Relaxed point defects in CuGe12Si16Sb3 (P1)

Each is one defect in a periodic cell, named by the atoms that it adds and removes. Nearby atoms may have rearranged, and its site needn't be the most stable one. Unless it was free, the lattice is the bulk crystal's, which may come from another functional.

Ge in place of one Cu atom (CuGe25Sb6Si32, charge +1), loosely relaxed in r2SCAN:
64
Lattice="3.4578 9.9092 -0.0042 1.1478 1.1819 10.3982 13.763 -0.0031 -0.0042" pbc="T T T"
Ge 5.38 0.248 0.024
Sb 13.608 2.217 0.374
Sb 6.805 2.425 0.396
Si 4.302 3.134 0.549
Si 11.218 3.162 0.571
Si 4.296 5.418 1.178
Si 11.247 5.431 1.169
Si 9.062 6.317 1.278
Si 15.888 6.347 1.291
Si 15.95 8.667 1.714
Si 9.039 8.604 1.847
Si 13.753 9.477 1.934
Si 6.832 9.452 1.992
Si 3.297 1.908 2.302
Si 10.207 1.915 2.32
Si 14.84 2.73 2.59
Si 8.011 2.756 2.642
Si 7.924 5.098 2.946
Si 14.809 5.054 2.933
Ge 5.626 5.86 3.159
Ge 12.534 5.88 3.17
Ge 5.525 8.292 3.638
Ge 12.498 8.328 3.628
Si 10.212 9.096 3.829
Si 16.992 9.062 3.8
Si 6.759 1.532 4.235
Si 13.638 1.496 4.198
Ge 4.471 2.341 4.371
Ge 11.382 2.344 4.385
Si 4.464 4.695 4.905
Si 11.354 4.707 4.911
Ge 9.092 5.589 5.006
Ge 15.96 5.563 4.996
Si 9.042 7.946 5.541
Si 15.935 7.912 5.56
Si 6.792 8.706 5.664
Si 13.707 8.721 5.682
Si 3.247 1.124 6.057
Si 10.232 1.143 6.134
Ge 7.962 1.937 6.29
Ge 14.739 1.878 6.289
Ge 14.79 4.304 6.738
Ge 7.891 4.355 6.758
Si 5.597 5.088 6.942
Si 12.516 5.075 6.932
Ge 5.522 7.466 7.276
Ge 12.431 7.455 7.289
Si 10.188 8.313 7.575
Si 17.054 8.338 7.576
Ge 4.484 1.538 8.052
Ge 10.257 10.645 8.057
Ge 11.466 1.506 8.17
Ge 17.244 10.629 8.224
Ge 4.497 3.922 8.743
Ge 11.463 3.901 8.749
Ge 9.188 4.772 8.803
Ge 15.95 4.755 8.86
Ge 9.283 7.108 9.456
Ge 16.184 7.104 9.451
Sb 6.726 7.727 9.616
Sb 13.641 7.78 9.621
Sb 6.666 10.458 10.158
Sb 13.415 10.522 10.174
Cu 18.017 10.879 10.369

Ge in place of one Cu atom (CuGe25Sb6Si32, charge +3), loosely relaxed in r2SCAN:
64
Lattice="3.4578 9.9092 -0.0042 1.1478 1.1819 10.3982 13.763 -0.0031 -0.0042" pbc="T T T"
Sb 13.575 2.239 0.373
Sb 6.693 2.392 0.413
Si 4.23 3.179 0.568
Si 11.185 3.17 0.574
Si 11.198 5.435 1.197
Si 4.307 5.456 1.184
Si 9.013 6.316 1.258
Si 15.874 6.344 1.294
Si 15.96 8.666 1.726
Si 9.014 8.631 1.801
Si 6.828 9.51 1.954
Si 13.778 9.484 2.04
Si 3.26 1.941 2.332
Si 10.184 1.93 2.322
Si 7.976 2.739 2.641
Si 14.8 2.74 2.586
Si 7.896 5.092 2.944
Si 14.791 5.06 2.934
Ge 5.617 5.888 3.173
Ge 12.517 5.873 3.176
Ge 5.563 8.327 3.632
Ge 12.451 8.308 3.645
Si 10.177 9.098 3.82
Si 17.019 9.077 3.795
Si 6.721 1.528 4.233
Si 13.636 1.504 4.211
Ge 11.37 2.347 4.39
Ge 4.454 2.364 4.391
Si 4.43 4.722 4.913
Si 11.336 4.705 4.916
Ge 9.075 5.569 5.005
Ge 15.925 5.576 4.998
Si 9.017 7.933 5.528
Si 15.938 7.922 5.543
Si 6.791 8.736 5.676
Si 13.701 8.721 5.674
Si 10.176 1.136 6.101
Si 3.283 1.151 6.116
Ge 7.923 1.932 6.286
Ge 14.761 1.901 6.294
Ge 7.845 4.346 6.742
Ge 14.767 4.32 6.748
Si 5.569 5.109 6.942
Si 12.486 5.085 6.939
Ge 5.496 7.487 7.273
Ge 12.413 7.464 7.266
Si 10.164 8.276 7.572
Si 17.026 8.353 7.57
Ge 11.484 1.579 8.06
Ge 10.22 10.618 8.051
Ge 4.492 1.566 8.162
Ge 17.231 10.644 8.206
Ge 4.479 3.951 8.749
Ge 11.41 3.934 8.765
Ge 9.106 4.73 8.805
Ge 15.933 4.755 8.861
Ge 9.236 7.078 9.449
Ge 16.183 7.106 9.45
Sb 13.607 7.699 9.609
Sb 6.705 7.761 9.605
Sb 13.716 10.43 10.156
Sb 6.602 10.484 10.186
Ge 11.146 10.917 10.301
Cu 17.947 10.908 10.364

Ge in place of one Cu atom (CuGe25Sb6Si32, charge -1), loosely relaxed in r2SCAN:
64
Lattice="3.4578 9.9092 -0.0042 1.1478 1.1819 10.3982 13.763 -0.0031 -0.0042" pbc="T T T"
Ge 5.26 0.164 0.035
Sb 13.59 2.226 0.367
Sb 6.884 2.26 0.369
Si 4.386 3.12 0.55
Si 11.191 3.175 0.571
Si 4.307 5.397 1.178
Si 11.245 5.434 1.169
Si 9.052 6.288 1.28
Si 15.902 6.328 1.274
Si 15.944 8.649 1.7
Si 9.03 8.571 1.848
Si 13.743 9.483 1.93
Si 6.826 9.447 2.022
Si 3.311 1.91 2.288
Si 10.202 1.923 2.328
Si 14.85 2.727 2.575
Si 8.003 2.739 2.654
Si 7.923 5.066 2.939
Si 14.804 5.054 2.921
Ge 5.63 5.847 3.163
Ge 12.53 5.883 3.168
Ge 12.499 8.33 3.636
Ge 5.518 8.284 3.652
Si 10.206 9.085 3.831
Si 16.989 9.054 3.79
Si 6.757 1.523 4.229
Si 13.644 1.493 4.184
Ge 4.469 2.339 4.365
Ge 11.388 2.354 4.382
Si 4.46 4.693 4.914
Si 11.365 4.717 4.914
Ge 9.093 5.582 4.987
Ge 15.954 5.564 4.99
Si 9.048 7.94 5.55
Si 15.928 7.921 5.558
Si 6.798 8.714 5.664
Si 13.702 8.732 5.693
Si 3.254 1.131 6.054
Si 10.234 1.155 6.129
Ge 7.953 1.937 6.283
Ge 14.745 1.876 6.283
Ge 14.785 4.305 6.743
Ge 7.889 4.368 6.733
Si 5.595 5.095 6.941
Si 12.517 5.107 6.939
Ge 5.525 7.476 7.276
Ge 12.456 7.471 7.316
Si 10.203 8.297 7.575
Si 17.05 8.328 7.579
Ge 4.524 1.529 8.041
Ge 10.315 10.612 8.089
Ge 11.443 1.535 8.177
Ge 17.222 10.628 8.211
Ge 11.443 3.938 8.739
Ge 4.531 3.917 8.753
Ge 9.15 4.787 8.795
Ge 15.978 4.732 8.856
Ge 16.176 7.072 9.442
Ge 9.273 7.128 9.452
Sb 6.71 7.735 9.628
Sb 13.659 7.878 9.663
Sb 6.679 10.481 10.165
Sb 13.353 10.731 10.205
Cu 18.008 10.883 10.357

Si in place of one Cu atom (CuGe24Sb6Si33, charge +1), loosely relaxed in r2SCAN:
64
Lattice="3.4578 9.9092 -0.0042 1.1478 1.1819 10.3982 13.763 -0.0031 -0.0042" pbc="T T T"
Sb 6.705 2.092 0.35
Sb 13.6 2.227 0.373
Si 4.335 3.16 0.581
Si 11.207 3.157 0.578
Si 4.334 5.436 1.19
Si 11.217 5.425 1.196
Si 9.023 6.294 1.288
Si 15.905 6.325 1.283
Si 15.981 8.651 1.714
Si 9.039 8.619 1.798
Si 6.875 9.514 1.963
Si 13.805 9.491 2.027
Si 3.289 1.947 2.321
Si 10.182 1.931 2.33
Si 7.943 2.692 2.57
Si 14.829 2.737 2.587
Si 7.904 5.017 2.928
Si 14.814 5.058 2.935
Ge 5.645 5.866 3.176
Ge 12.536 5.862 3.175
Ge 5.592 8.316 3.623
Ge 12.48 8.308 3.636
Si 10.194 9.089 3.799
Si 17.045 9.062 3.786
Si 6.762 1.511 4.224
Si 13.657 1.495 4.207
Ge 4.486 2.344 4.392
Ge 11.388 2.345 4.388
Si 4.459 4.707 4.924
Si 11.35 4.701 4.92
Ge 9.074 5.534 4.984
Ge 15.952 5.565 5.005
Si 9.036 7.893 5.484
Si 15.968 7.919 5.551
Si 6.817 8.717 5.673
Si 13.727 8.72 5.673
Si 3.317 1.135 6.127
Si 10.205 1.139 6.109
Ge 7.943 1.936 6.288
Ge 14.788 1.879 6.297
Ge 14.785 4.307 6.756
Ge 7.893 4.355 6.768
Si 12.501 5.089 6.939
Si 5.6 5.093 6.955
Ge 5.528 7.476 7.286
Ge 12.431 7.466 7.255
Si 10.167 8.267 7.512
Si 17.053 8.332 7.589
Ge 11.512 1.6 8.076
Ge 10.263 10.607 8.073
Ge 4.543 1.579 8.164
Ge 17.251 10.632 8.218
Ge 4.513 3.953 8.786
Ge 11.402 3.959 8.762
Ge 9.076 4.717 8.885
Ge 15.967 4.746 8.866
Ge 9.308 7.081 9.444
Ge 16.163 7.086 9.452
Sb 6.76 7.721 9.616
Sb 13.594 7.755 9.619
Si 11.219 9.75 10.096
Sb 6.659 10.462 10.18
Sb 13.702 10.497 10.167
Cu 18.009 10.892 10.367

Si in place of one Cu atom (CuGe24Sb6Si33, charge +3), loosely relaxed in r2SCAN:
64
Lattice="3.4578 9.9092 -0.0042 1.1478 1.1819 10.3982 13.763 -0.0031 -0.0042" pbc="T T T"
Sb 13.599 2.209 0.374
Sb 6.719 2.343 0.408
Si 4.254 3.139 0.566
Si 11.208 3.135 0.569
Si 4.33 5.418 1.178
Si 11.228 5.4 1.19
Si 9.046 6.288 1.245
Si 15.896 6.31 1.29
Si 15.98 8.633 1.721
Si 9.06 8.615 1.759
Si 6.866 9.48 1.942
Si 13.796 9.452 2.037
Si 3.283 1.908 2.333
Si 10.209 1.898 2.319
Si 8.002 2.709 2.641
Si 14.823 2.71 2.587
Si 14.812 5.029 2.931
Si 7.919 5.068 2.931
Ge 12.538 5.841 3.175
Ge 5.639 5.854 3.167
Ge 5.595 8.294 3.618
Ge 12.477 8.276 3.644
Si 17.048 9.045 3.788
Si 10.202 9.07 3.801
Si 6.748 1.496 4.237
Si 13.662 1.472 4.212
Ge 4.481 2.333 4.391
Ge 11.394 2.315 4.388
Si 4.456 4.69 4.912
Si 11.355 4.673 4.912
Ge 9.094 5.541 4.998
Ge 15.95 5.542 4.994
Si 9.041 7.91 5.516
Si 15.965 7.889 5.536
Si 6.811 8.701 5.671
Si 13.728 8.689 5.672
Si 3.315 1.115 6.117
Si 10.2 1.103 6.099
Ge 7.946 1.893 6.296
Ge 14.788 1.864 6.297
Ge 7.87 4.312 6.737
Ge 14.79 4.286 6.742
Si 5.595 5.075 6.941
Si 12.51 5.054 6.932
Ge 12.435 7.434 7.263
Ge 5.519 7.452 7.272
Si 10.188 8.255 7.565
Si 17.05 8.323 7.564
Ge 11.504 1.543 8.06
Ge 10.261 10.595 8.097
Ge 4.522 1.537 8.166
Ge 17.254 10.612 8.211
Ge 4.497 3.922 8.748
Ge 11.435 3.9 8.758
Ge 9.131 4.696 8.799
Ge 15.951 4.725 8.858
Ge 9.262 7.045 9.44
Ge 16.209 7.075 9.444
Sb 6.731 7.727 9.604
Sb 13.636 7.673 9.605
Sb 13.711 10.41 10.158
Sb 6.624 10.456 10.183
Si 11.182 10.906 10.309
Cu 17.972 10.879 10.367

Si in place of one Cu atom (CuGe24Sb6Si33, charge -1), loosely relaxed in r2SCAN:
64
Lattice="3.4578 9.9092 -0.0042 1.1478 1.1819 10.3982 13.763 -0.0031 -0.0042" pbc="T T T"
Sb 6.678 2.172 0.369
Sb 13.587 2.205 0.364
Si 11.176 3.1 0.579
Si 4.291 3.228 0.581
Si 11.24 5.354 1.147
Si 4.297 5.47 1.188
Si 9.052 6.243 1.293
Si 15.877 6.318 1.251
Si 9.089 8.578 1.732
Si 15.957 8.623 1.703
Si 6.919 9.508 1.931
Si 13.78 9.453 2.01
Si 3.289 1.947 2.301
Si 10.178 1.891 2.358
Si 7.949 2.695 2.593
Si 14.822 2.711 2.579
Si 7.905 5.013 2.936
Si 14.812 5.038 2.916
Ge 12.522 5.809 3.151
Ge 5.64 5.872 3.167
Ge 5.61 8.33 3.61
Ge 12.488 8.256 3.631
Si 17.049 9.044 3.766
Si 10.204 9.065 3.77
Si 6.765 1.493 4.227
Si 13.648 1.478 4.203
Ge 4.485 2.332 4.382
Ge 11.375 2.331 4.403
Si 4.463 4.703 4.918
Si 11.358 4.682 4.92
Ge 9.084 5.525 4.985
Ge 15.949 5.544 4.991
Si 9.054 7.889 5.484
Si 15.979 7.904 5.547
Si 6.83 8.711 5.672
Si 13.721 8.68 5.677
Si 3.323 1.13 6.137
Si 10.214 1.099 6.114
Ge 14.782 1.847 6.299
Ge 7.947 1.898 6.308
Ge 14.778 4.283 6.745
Ge 7.896 4.336 6.769
Si 12.509 5.103 6.926
Si 5.603 5.079 6.953
Ge 12.49 7.446 7.319
Ge 5.534 7.464 7.281
Si 10.219 8.241 7.496
Si 17.048 8.281 7.604
Ge 11.474 1.528 8.101
Ge 10.296 10.557 8.118
Ge 4.578 1.579 8.17
Ge 17.225 10.587 8.212
Ge 11.429 3.93 8.722
Ge 4.486 3.955 8.781
Ge 9.099 4.72 8.877
Ge 15.948 4.736 8.856
Ge 9.329 7.083 9.434
Ge 16.064 7.07 9.45
Sb 6.771 7.722 9.613
Sb 13.518 7.976 9.708
Si 11.421 9.813 10.101
Sb 6.657 10.468 10.17
Sb 10.089 1.338 10.334
Cu 17.998 10.87 10.358

Si in place of one Sb atom (Cu2Ge24Sb5Si33, charge +1), loosely relaxed in r2SCAN:
64
Lattice="3.4578 9.9092 -0.0042 1.1478 1.1819 10.3982 13.763 -0.0031 -0.0042" pbc="T T T"
Sb 13.642 2.221 0.396
Sb 6.723 2.252 0.424
Si 4.318 3.193 0.587
Si 11.229 3.175 0.572
Si 4.335 5.478 1.165
Si 11.199 5.458 1.169
Si 8.994 6.345 1.254
Si 15.898 6.35 1.288
Si 8.939 8.673 1.643
Si 15.957 8.682 1.665
Si 6.723 9.478 1.817
Si 13.762 9.487 1.958
Si 3.303 1.909 2.315
Si 10.203 1.928 2.311
Si 14.861 2.747 2.615
Si 7.989 2.751 2.621
Si 7.92 5.076 2.934
Si 14.804 5.073 2.937
Ge 5.637 5.884 3.17
Ge 12.523 5.886 3.158
Ge 5.552 8.337 3.588
Ge 12.425 8.334 3.591
Si 10.111 9.093 3.718
Si 17.017 9.079 3.773
Si 6.789 1.496 4.229
Si 13.671 1.497 4.225
Ge 4.512 2.323 4.405
Ge 11.401 2.342 4.393
Si 4.475 4.697 4.92
Si 11.354 4.707 4.908
Ge 9.078 5.557 4.999
Ge 15.963 5.561 5.003
Si 9.033 7.92 5.497
Si 15.927 7.923 5.521
Si 6.798 8.714 5.652
Si 13.687 8.722 5.654
Si 10.24 1.132 6.13
Si 3.373 1.12 6.163
Ge 7.942 1.864 6.346
Ge 14.851 1.882 6.315
Ge 7.899 4.296 6.758
Ge 14.793 4.31 6.761
Si 12.504 5.079 6.939
Si 5.615 5.057 6.967
Ge 5.549 7.444 7.295
Ge 12.408 7.46 7.262
Si 10.154 8.306 7.547
Si 17.069 8.315 7.558
Ge 11.571 1.541 8.15
Ge 10.314 10.582 8.215
Ge 17.349 10.592 8.215
Ge 4.506 1.462 8.315
Ge 4.529 3.892 8.788
Ge 11.416 3.935 8.769
Ge 9.09 4.726 8.865
Ge 15.992 4.732 8.867
Ge 9.231 7.09 9.435
Ge 16.183 7.089 9.447
Sb 13.629 7.747 9.595
Sb 6.721 7.915 9.641
Si 6.673 10.467 10.12
Sb 13.579 10.499 10.11
Cu 11.16 10.907 10.372
Cu 18.219 10.86 10.369

Sb in place of one Cu atom (CuGe24Sb7Si32, charge +2), loosely relaxed in r2SCAN:
64
Lattice="3.4578 9.9092 -0.0042 1.1478 1.1819 10.3982 13.763 -0.0031 -0.0042" pbc="T T T"
Sb 13.613 2.222 0.373
Sb 6.808 2.603 0.414
Si 4.263 3.174 0.559
Si 11.226 3.166 0.571
Si 4.281 5.445 1.191
Si 11.255 5.431 1.177
Si 9.059 6.276 1.283
Si 15.873 6.357 1.295
Si 15.957 8.669 1.722
Si 13.768 9.481 1.949
Si 8.979 8.521 1.97
Si 6.792 9.443 2.022
Si 3.292 1.909 2.309
Si 10.22 1.917 2.318
Si 14.836 2.731 2.591
Si 8.028 2.748 2.656
Si 14.811 5.054 2.936
Si 7.916 5.086 2.962
Ge 5.621 5.856 3.167
Ge 12.539 5.874 3.178
Ge 12.511 8.317 3.631
Ge 5.504 8.28 3.664
Si 16.983 9.061 3.81
Si 10.234 9.087 3.868
Si 6.752 1.527 4.217
Si 13.639 1.494 4.195
Ge 4.47 2.34 4.373
Ge 11.391 2.345 4.383
Si 4.459 4.69 4.909
Si 11.356 4.704 4.915
Ge 9.094 5.578 5.006
Ge 15.959 5.561 4.996
Si 9.028 7.925 5.542
Si 15.934 7.906 5.565
Si 6.786 8.703 5.674
Si 13.712 8.717 5.684
Si 3.231 1.122 6.045
Si 10.251 1.136 6.128
Ge 7.997 1.959 6.241
Ge 14.733 1.881 6.281
Ge 14.794 4.302 6.734
Ge 7.881 4.36 6.751
Si 5.59 5.088 6.941
Si 12.526 5.076 6.929
Ge 5.515 7.463 7.283
Ge 12.439 7.452 7.288
Si 10.19 8.274 7.56
Si 17.049 8.336 7.578
Ge 10.186 10.619 7.869
Ge 4.434 1.549 8.051
Ge 11.49 1.517 8.155
Ge 17.256 10.625 8.213
Ge 4.487 3.934 8.741
Ge 11.484 3.905 8.749
Ge 9.217 4.789 8.762
Ge 15.942 4.763 8.857
Ge 9.278 7.12 9.458
Ge 16.178 7.111 9.455
Sb 6.719 7.725 9.621
Sb 13.634 7.78 9.622
Sb 6.641 10.445 10.17
Sb 13.484 10.521 10.17
Sb 6.679 1.394 10.392
Cu 17.996 10.887 10.367

Sb in place of one Cu atom (CuGe24Sb7Si32, charge +4), loosely relaxed in r2SCAN:
64
Lattice="3.4578 9.9092 -0.0042 1.1478 1.1819 10.3982 13.763 -0.0031 -0.0042" pbc="T T T"
Sb 13.582 2.244 0.371
Sb 6.7 2.54 0.436
Si 4.198 3.191 0.573
Si 11.193 3.171 0.571
Si 11.203 5.433 1.205
Si 4.293 5.464 1.193
Si 9.009 6.283 1.271
Si 15.864 6.346 1.3
Si 15.969 8.663 1.741
Si 8.948 8.566 1.911
Si 6.793 9.515 1.967
Si 13.8 9.489 2.093
Si 3.255 1.944 2.341
Si 10.196 1.936 2.32
Si 14.795 2.74 2.587
Si 7.993 2.736 2.662
Si 14.79 5.058 2.937
Si 7.886 5.083 2.963
Ge 5.61 5.885 3.179
Ge 12.52 5.863 3.18
Ge 5.552 8.319 3.645
Ge 12.449 8.291 3.653
Si 17.02 9.075 3.807
Si 10.186 9.094 3.857
Si 6.709 1.527 4.219
Si 13.636 1.502 4.209
Ge 4.451 2.367 4.394
Ge 11.377 2.352 4.388
Si 4.426 4.721 4.916
Si 11.338 4.705 4.92
Ge 9.079 5.566 5.007
Ge 15.925 5.575 4.996
Si 9.005 7.919 5.537
Si 15.934 7.916 5.543
Si 6.784 8.73 5.682
Si 13.703 8.718 5.674
Si 3.268 1.146 6.1
Si 10.18 1.13 6.085
Ge 7.941 1.954 6.246
Ge 14.758 1.908 6.285
Ge 14.775 4.321 6.744
Ge 7.838 4.356 6.737
Si 5.565 5.111 6.941
Si 12.498 5.089 6.935
Ge 5.486 7.485 7.274
Ge 12.423 7.465 7.267
Si 10.167 8.244 7.565
Si 17.018 8.35 7.569
Ge 10.134 10.6 7.89
Ge 11.517 1.609 8.009
Ge 4.436 1.579 8.158
Ge 17.246 10.643 8.193
Ge 4.478 3.956 8.745
Ge 11.426 3.946 8.763
Ge 9.13 4.753 8.774
Ge 15.936 4.751 8.856
Ge 9.233 7.094 9.458
Ge 16.194 7.097 9.452
Sb 6.695 7.745 9.605
Sb 13.617 7.673 9.609
Sb 13.898 10.391 10.145
Sb 6.581 10.475 10.19
Sb 11.177 10.926 10.28
Cu 17.919 10.915 10.364

Sb in place of one Cu atom (CuGe24Sb7Si32, charge +1, atomic moments summing to 0.3 μB), loosely relaxed in r2SCAN:
64
Lattice="3.4578 9.9092 -0.0042 1.1478 1.1819 10.3982 13.763 -0.0031 -0.0042" pbc="T T T"
Sb 5.463 0.16 0.002
Sb 13.61 2.224 0.372
Sb 6.84 2.54 0.392
Si 4.298 3.154 0.556
Si 11.217 3.169 0.572
Si 4.296 5.427 1.191
Si 11.251 5.431 1.184
Si 9.052 6.267 1.286
Si 15.885 6.345 1.292
Si 15.959 8.661 1.718
Si 13.767 9.479 1.945
Si 8.976 8.504 1.985
Si 6.788 9.432 2.049
Si 3.3 1.902 2.302
Si 10.216 1.916 2.32
Si 14.846 2.729 2.587
Si 8.025 2.739 2.668
Si 14.81 5.053 2.935
Si 7.919 5.067 2.955
Ge 5.629 5.845 3.171
Ge 12.538 5.878 3.181
Ge 12.509 8.324 3.634
Ge 5.501 8.268 3.681
Si 16.985 9.058 3.809
Si 10.231 9.087 3.875
Si 6.752 1.524 4.213
Si 13.641 1.494 4.191
Ge 4.469 2.338 4.37
Ge 11.394 2.347 4.379
Si 4.46 4.69 4.914
Si 11.358 4.706 4.915
Ge 9.094 5.58 4.993
Ge 15.96 5.562 4.996
Si 9.03 7.928 5.546
Si 15.931 7.911 5.564
Si 6.791 8.709 5.677
Si 13.711 8.723 5.688
Si 3.231 1.128 6.039
Si 10.247 1.144 6.124
Ge 7.992 1.969 6.232
Ge 14.736 1.888 6.28
Ge 14.789 4.31 6.738
Ge 7.886 4.372 6.734
Si 5.593 5.093 6.942
Si 12.522 5.088 6.931
Ge 5.521 7.469 7.286
Ge 12.44 7.459 7.286
Si 10.189 8.275 7.558
Si 17.051 8.337 7.578
Ge 10.2 10.618 7.87
Ge 4.44 1.548 8.039
Ge 11.475 1.523 8.159
Ge 17.247 10.63 8.207
Ge 4.499 3.934 8.744
Ge 11.476 3.918 8.745
Ge 9.212 4.813 8.742
Ge 15.951 4.763 8.86
Ge 9.28 7.138 9.456
Ge 16.171 7.112 9.453
Sb 6.717 7.732 9.632
Sb 13.627 7.806 9.629
Sb 6.649 10.465 10.181
Sb 13.462 10.561 10.178
Cu 17.993 10.887 10.361

Sb in place of one Cu atom (CuGe24Sb7Si32, charge +3, atomic moments summing to 0.3 μB), loosely relaxed in r2SCAN:
64
Lattice="3.4578 9.9092 -0.0042 1.1478 1.1819 10.3982 13.763 -0.0031 -0.0042" pbc="T T T"
Sb 13.582 2.232 0.373
Sb 6.688 2.588 0.443
Si 4.19 3.196 0.577
Si 11.19 3.166 0.57
Si 11.199 5.426 1.208
Si 4.298 5.464 1.194
Si 9.004 6.274 1.278
Si 15.868 6.348 1.303
Si 15.964 8.664 1.741
Si 8.946 8.547 1.932
Si 6.803 9.508 1.971
Si 13.797 9.485 2.083
Si 3.254 1.939 2.338
Si 10.188 1.927 2.314
Si 14.797 2.741 2.59
Si 7.988 2.733 2.662
Si 14.787 5.059 2.938
Si 7.886 5.077 2.964
Ge 5.616 5.887 3.178
Ge 12.515 5.866 3.183
Ge 5.555 8.322 3.642
Ge 12.443 8.299 3.649
Si 17.02 9.08 3.807
Si 10.182 9.092 3.86
Si 6.711 1.522 4.215
Si 13.632 1.505 4.21
Ge 4.455 2.368 4.391
Ge 11.373 2.35 4.378
Si 4.43 4.724 4.916
Si 11.33 4.703 4.917
Ge 9.073 5.567 5.007
Ge 15.927 5.577 4.997
Si 9.006 7.923 5.538
Si 15.93 7.921 5.543
Si 6.789 8.736 5.678
Si 13.699 8.722 5.672
Si 3.278 1.15 6.101
Si 10.177 1.135 6.081
Ge 7.937 1.955 6.243
Ge 14.764 1.911 6.285
Ge 14.768 4.327 6.746
Ge 7.842 4.357 6.736
Si 5.568 5.114 6.941
Si 12.491 5.09 6.929
Ge 5.495 7.49 7.275
Ge 12.413 7.469 7.256
Si 10.157 8.256 7.564
Si 17.022 8.349 7.569
Ge 10.148 10.608 7.897
Ge 11.515 1.603 8.005
Ge 4.449 1.576 8.157
Ge 17.246 10.645 8.188
Ge 4.485 3.952 8.746
Ge 11.423 3.944 8.759
Ge 9.126 4.754 8.775
Ge 15.941 4.744 8.858
Ge 9.239 7.093 9.46
Ge 16.199 7.091 9.453
Sb 13.622 7.641 9.598
Sb 6.702 7.757 9.614
Sb 13.903 10.365 10.133
Sb 6.585 10.489 10.195
Sb 11.174 10.94 10.304
Cu 17.92 10.902 10.36

Sb in place of one Ge atom (Cu4Ge47Sb13Si64, charge +1), relaxed in r2SCAN:
128
Lattice="-10.3393 -9.9077 0.0062 -4.5715 8.7289 -10.4002 2.2759 -11.0927 -10.3961" pbc="T T T"
Si -8.32 -6.818 -19.611
Si -3.546 -3.591 -19.071
Si -9.337 -10.35 -18.481
Si -11.561 -9.526 -18.23
Si -4.714 -7.208 -17.852
Ge -6.994 -6.391 -17.629
Ge -10.513 -13.854 -17.168
Ge -7.059 -3.942 -17.173
Si -2.478 -3.208 -17.009
Si -5.862 -10.771 -16.586
Si -2.429 -0.858 -16.63
Ge -8.131 -9.927 -16.425
Ge -4.695 -0.013 -16.424
Si -8.163 -7.57 -15.873
Si -1.285 -7.575 -15.877
Ge -10.428 -6.693 -15.794
Ge -3.561 -6.727 -15.793
Si -3.599 -4.368 -15.279
Si -10.461 -4.343 -15.25
Si -9.271 -13.461 -15.132
Si -5.826 -3.556 -15.129
Si -9.288 -11.132 -14.675
Si -5.897 -1.224 -14.706
Ge -11.545 -10.302 -14.621
Ge -4.737 -10.398 -14.498
Ge -8.181 -0.479 -14.501
Ge -4.744 -7.967 -14.03
Ge -11.618 -7.909 -14.025
Si -0.132 -7.201 -13.853
Si -3.571 2.742 -13.856
Si -7.02 -7.178 -13.848
Ge -10.527 -14.73 -13.504
Ge -13.99 -4.785 -13.497
Ge -7.11 -4.796 -13.506
Si -2.466 -4.076 -13.252
Si -5.921 -13.833 -13.224
Si -9.347 -3.921 -13.229
Ge -8.028 -10.728 -12.66
Ge -1.164 -10.746 -12.661
Ge -11.472 -0.825 -12.663
Ge -5.733 -11.544 -12.574
Ge -9.173 -1.632 -12.575
Sb -2.301 -1.618 -12.587
Ge -4.759 -0.768 -12.645
Ge -1.236 -8.358 -12.035
Ge -8.112 -8.343 -12.028
Ge -4.679 1.609 -12.027
Ge -6.999 -17.437 -11.928
Ge -3.548 -7.557 -11.923
Ge -10.413 -7.514 -11.919
Ge -6.99 2.407 -11.922
Ge -6.783 -15.085 -11.341
Ge -10.212 -5.16 -11.339
Ge -3.345 -5.214 -11.312
Ge -6.763 4.755 -11.338
Sb -9.328 -14.417 -11.162
Sb -2.459 -14.41 -11.167
Sb -12.758 -4.501 -11.168
Sb -5.881 -4.516 -11.171
Sb -9.372 -11.696 -10.601
Sb -2.546 -11.686 -10.609
Sb -12.847 -1.775 -10.612
Sb -6.006 -1.8 -10.564
Cu -4.968 -11.281 -10.423
Cu 1.92 -11.277 -10.427
Cu -8.416 -1.362 -10.422
Cu -1.425 -1.334 -10.311
Sb -8.248 -18.75 -10.019
Sb -4.795 -8.853 -10.002
Sb -11.66 -8.799 -9.99
Sb -8.211 1.069 -10.011
Si -7.185 -7.906 -9.817
Si -0.303 -7.908 -9.828
Si -10.606 2.006 -9.829
Si -3.728 2.01 -9.82
Si -7.175 -5.638 -9.206
Si -0.287 -5.64 -9.213
Si -3.716 4.281 -9.217
Si -5.93 -14.642 -9.1
Si -9.355 -4.729 -9.1
Si -2.468 -4.738 -9.09
Si -5.899 5.182 -9.103
Si -5.847 -12.324 -8.661
Si -9.283 -2.412 -8.658
Si -2.403 -2.424 -8.64
Si -8.03 -11.522 -8.412
Si -1.162 -11.525 -8.433
Si -11.469 -1.611 -8.434
Si -4.585 -1.613 -8.413
Si -8.19 -9.167 -8.072
Si -1.316 -9.172 -8.087
Si -4.733 0.743 -8.078
Si -3.537 -8.351 -7.812
Si -10.408 -8.346 -7.792
Si -6.956 1.558 -7.817
Si -7.023 -15.929 -7.446
Si -10.442 -6.015 -7.442
Si -3.569 -6.024 -7.443
Ge -9.303 -15.116 -7.222
Ge -12.727 -5.209 -7.226
Ge -5.849 -5.209 -7.225
Ge -9.365 -12.671 -6.76
Ge -5.908 -2.764 -6.754
Si -4.79 -11.925 -6.599
Si -8.215 -2.021 -6.6
Si -1.33 -2.025 -6.589
Si -4.731 -9.583 -6.188
Si -1.264 0.319 -6.182
Ge -7.002 -8.747 -6.007
Ge -3.537 1.158 -6.014
Si -7.021 -6.387 -5.47
Si -0.143 -6.385 -5.477
Ge -9.289 -5.524 -5.384
Ge -2.413 -5.525 -5.385
Si -9.311 -3.17 -4.846
Si -2.435 -3.172 -4.842
Si -8.126 -12.275 -4.72
Si -4.667 -2.364 -4.718
Si -8.182 -9.948 -4.265
Si -4.722 -0.035 -4.27
Ge -10.47 -9.214 -4.093
Ge -10.467 -6.785 -3.633
Ge -3.596 -6.777 -3.631
Si -5.874 -5.995 -3.446
Ge -5.958 -3.612 -3.104
Si -1.319 -2.738 -2.826
Ge -1.138 -0.448 -2.176
Ge -6.97 -7.167 -1.634
